Relaxed surfaces of As2Ac2SbAgMg (R3m)

Miller indices refer to the conventional cell with roughly a = 4.5 Å, c = 33.6 Å. A slab's termination, or an adsorbate's site, needn't be the most stable one. Unless it was free, the lattice is the bulk crystal's, which may come from another functional.

A (01-15) slab (8 Ac, 4 Ag, 8 As, 4 Mg and 4 Sb atoms), relaxed in r2SCAN+rVV10 with the first 12 atoms held:
28
Lattice="4.5729 0 0 2.2864 12.9729 0 0 0 28.0968" pbc="T T F"
Sb 4.573 0.673 11.892
Ac 4.573 11.152 11.951
As 2.286 8.981 12.201
Ac 4.573 6.642 12.352
As 2.286 4.535 12.64
Ag 4.573 3.189 13.378
Mg 4.573 0.268 14.719
Sb 4.573 11.632 15.301
Ac 2.286 9.137 15.36
As 4.573 6.966 15.611
Ac 2.286 4.627 15.762
As 4.573 2.52 16.049
Sb 2.286 2.63 8.303
Mg 4.573 4.18 8.452
Ac 4.573 0.175 8.667
As 4.573 10.989 8.792
Ac 2.286 8.727 9.081
As 4.573 6.622 9.182
Ag 2.286 5.254 10.009
Mg 2.286 2.311 11.23
Ag 2.286 1.173 16.812
Mg 4.573 11.147 18.167
Ac 4.573 7.086 18.741
Sb 2.286 9.532 18.777
As 2.286 4.967 18.922
Ac 4.573 2.68 19.099
As 2.286 0.584 19.437
Ag 2.286 12.28 19.399

A (11-20) slab (10 Ac, 5 Ag, 10 As, 5 Mg and 5 Sb atoms), relaxed in r2SCAN+rVV10:
35
Lattice="7.9204 0 0 2.6401 11.1684 0 0 0 24.9457" pbc="T T F"
Sb 2.752 3.914 7.671
As 7.826 7.645 7.882
As 0.009 0.037 8.012
Ac 5.409 1.774 8.001
Mg 8.137 5.108 8.14
Ac 5.148 9.222 8.066
Ag 2.41 6.679 8.326
As 3.962 0.041 10.087
Ac 1.342 1.837 10.08
Mg 3.906 4.913 10.082
Ac 9.23 9.309 10.148
Sb 6.576 3.896 10.173
Ag 6.622 6.87 10.191
As 3.974 7.586 10.261
As 0.039 0.099 12.473
Ac 5.317 1.751 12.473
Sb 2.676 3.903 12.473
Mg 7.965 5.01 12.473
Ag 2.579 6.8 12.473
As 7.898 7.622 12.473
Ac 5.258 9.32 12.473
As 3.974 7.586 14.685
Sb 6.576 3.896 14.773
Ag 6.622 6.87 14.755
Ac 9.23 9.309 14.798
As 3.962 0.041 14.859
Ac 1.342 1.837 14.865
Mg 3.906 4.913 14.863
Ag 2.41 6.679 16.62
Mg 8.137 5.108 16.806
As 0.009 0.037 16.934
Ac 5.409 1.774 16.945
Ac 5.148 9.222 16.88
As 7.826 7.645 17.063
Sb 2.752 3.914 17.274

A (01-18) slab (8 Ac, 4 Ag, 8 As, 4 Mg and 4 Sb atoms), relaxed in r2SCAN+rVV10 with the first 14 atoms held:
28
Lattice="4.5729 0 0 0 15.3707 0 0 0 25.7237" pbc="T T F"
As 2.286 2.807 10.778
Ac 0 4.926 10.964
Ag 0 1.331 11.199
As 2.286 7.24 11.336
Ac 0 9.412 11.573
Mg 0 13.556 11.858
Sb 2.286 11.858 12.069
As 0 0.086 13.655
Ac 2.286 2.205 13.842
Ag 2.286 13.981 14.076
As 0 4.519 14.213
Ac 2.286 6.692 14.451
Mg 2.286 10.835 14.736
Sb 0 9.137 14.946
As 0 5.586 7.948
Ac 2.286 7.635 8.183
Ag 2.286 4.344 8.517
As 0 9.976 8.491
Ac 2.286 12.065 8.793
Sb 0 14.534 9.054
Mg 2.286 0.673 9.377
Ag 0 11.616 16.292
As 2.286 12.827 16.549
Ac 0 14.96 16.663
As 2.286 1.821 17.015
Ac 0 3.926 17.292
Mg 0 7.774 17.42
Sb 2.286 6.333 17.923

A (0 1 -1 11) slab (10 Ac, 5 Ag, 10 As, 5 Mg and 5 Sb atoms), relaxed in r2SCAN+rVV10 with the first 14 atoms held:
35
Lattice="4.5729 0 0 2.2864 18.319 0 0 0 28.2131" pbc="T T F"
Ac 4.573 7.898 12.138
As 2.286 16.679 12.729
Ag 4.573 15.155 12.913
Sb 2.286 10.235 13.011
Mg 4.573 11.945 13.07
Ac 2.286 0.423 13.246
As 4.573 2.65 13.977
Ac 2.286 4.758 14.552
As 4.573 13.54 15.143
Ag 2.286 12.016 15.327
Sb 4.573 7.096 15.426
Mg 2.286 8.806 15.484
Ac 2.286 15.603 15.66
As 4.573 17.83 16.391
As 4.573 4.703 7.992
Ag 2.286 3.34 8.384
Ac 2.286 6.653 8.546
As 4.573 8.951 9.204
Ac 2.286 10.953 9.801
As 2.286 1.438 10.301
Sb 4.573 13.356 10.467
Ag 4.573 0.177 10.71
Ac 4.573 3.525 10.84
Mg 2.286 14.802 10.997
As 2.286 5.813 11.638
Ac 4.573 1.587 16.973
Ag 4.573 9.309 17.17
As 2.286 10.471 17.596
Mg 4.573 5.529 17.702
Sb 2.286 4.03 18.016
Ac 4.573 12.562 18.027
As 2.286 14.703 18.737
Ac 4.573 16.726 19.338
Mg 2.286 2.163 20.107
Sb 4.573 0.669 20.354
